Relaxed surfaces of Na2PdSnSe4 (I4/mcm)

Miller indices refer to the conventional cell with roughly a = 7.5 Å, c = 13.6 Å. A slab's termination, or an adsorbate's site, needn't be the most stable one. Unless it was free, the lattice is the bulk crystal's, which may come from another functional.

A (100) slab (12 Na, 6 Pd, 24 Se and 6 Sn atoms), relaxed in r2SCAN:
48
Lattice="7.5371 0 0 0 13.8072 0 0 0 24.9609" pbc="T T F"
Se 2.314 1.708 7.333
Se 5.223 5.196 7.333
Se 5.223 8.612 7.333
Se 2.314 12.099 7.333
Sn 3.769 3.452 8.449
Sn 3.769 10.355 8.449
Pd 3.659 0 8.584
Pd 3.878 6.904 8.584
Na 0 3.452 8.776
Na 0 10.355 8.776
Na 0.245 0 9.031
Na 7.292 6.904 9.031
Se 5.081 1.703 9.766
Se 2.456 5.201 9.766
Se 2.456 8.606 9.766
Se 5.081 12.105 9.766
Se 1.371 1.714 11.251
Se 6.166 5.19 11.251
Se 6.166 8.617 11.251
Se 1.371 12.094 11.251
Pd 0 0 12.48
Na 3.769 0 12.48
Sn 0 3.452 12.48
Na 3.769 3.452 12.48
Pd 0 6.904 12.48
Na 3.769 6.904 12.48
Sn 0 10.355 12.48
Na 3.769 10.355 12.48
Se 6.166 1.714 13.71
Se 1.371 5.19 13.71
Se 1.371 8.617 13.71
Se 6.166 12.094 13.71
Se 2.456 1.703 15.195
Se 5.081 5.201 15.195
Se 5.081 8.606 15.195
Se 2.456 12.105 15.195
Na 7.292 0 15.93
Na 0.245 6.904 15.93
Na 0 3.452 16.185
Na 0 10.355 16.185
Pd 3.878 0 16.377
Pd 3.659 6.904 16.377
Sn 3.769 3.452 16.512
Sn 3.769 10.355 16.512
Se 5.223 1.708 17.628
Se 2.314 5.196 17.628
Se 2.314 8.612 17.628
Se 5.223 12.099 17.628

A (110) slab (8 Na, 4 Pd, 16 Se and 4 Sn atoms), relaxed in r2SCAN with the first 8 atoms held:
32
Lattice="8.7215 0 0 -2.2079 8.4374 0 0 0 25.4791" pbc="T T F"
Se 6.235 5.286 11.916
Se 3.535 7.37 11.916
Na 0 0 12.74
Na 5.989 2.109 12.74
Na 3.257 4.219 12.74
Na 0.524 6.328 12.74
Se 2.978 1.067 13.563
Se 0.278 3.152 13.563
Na 3.406 4.412 8.158
Se 6.21 5.306 8.175
Se 3.561 7.35 8.175
Na 6.364 8.244 8.158
Sn 7.579 4.249 10.019
Sn 2.192 8.407 10.019
Pd 4.885 6.328 10.066
Se 7.885 1.736 10.166
Pd 1.628 2.109 10.232
Se 4.094 2.483 10.166
Se 1.366 4.589 10.166
Se -0.317 8.067 10.166
Se 6.871 0.368 15.384
Pd 1.628 2.109 15.442
Se 5.107 3.85 15.384
Sn 7.613 4.222 15.366
Se 2.432 5.915 15.384
Pd 4.885 6.328 15.396
Se -1.383 6.741 15.384
Sn 2.157 8.434 15.366
Se 3.048 1.013 17.281
Se 0.209 3.205 17.281
Na 5.989 2.109 17.548
Na 0.524 6.328 17.548
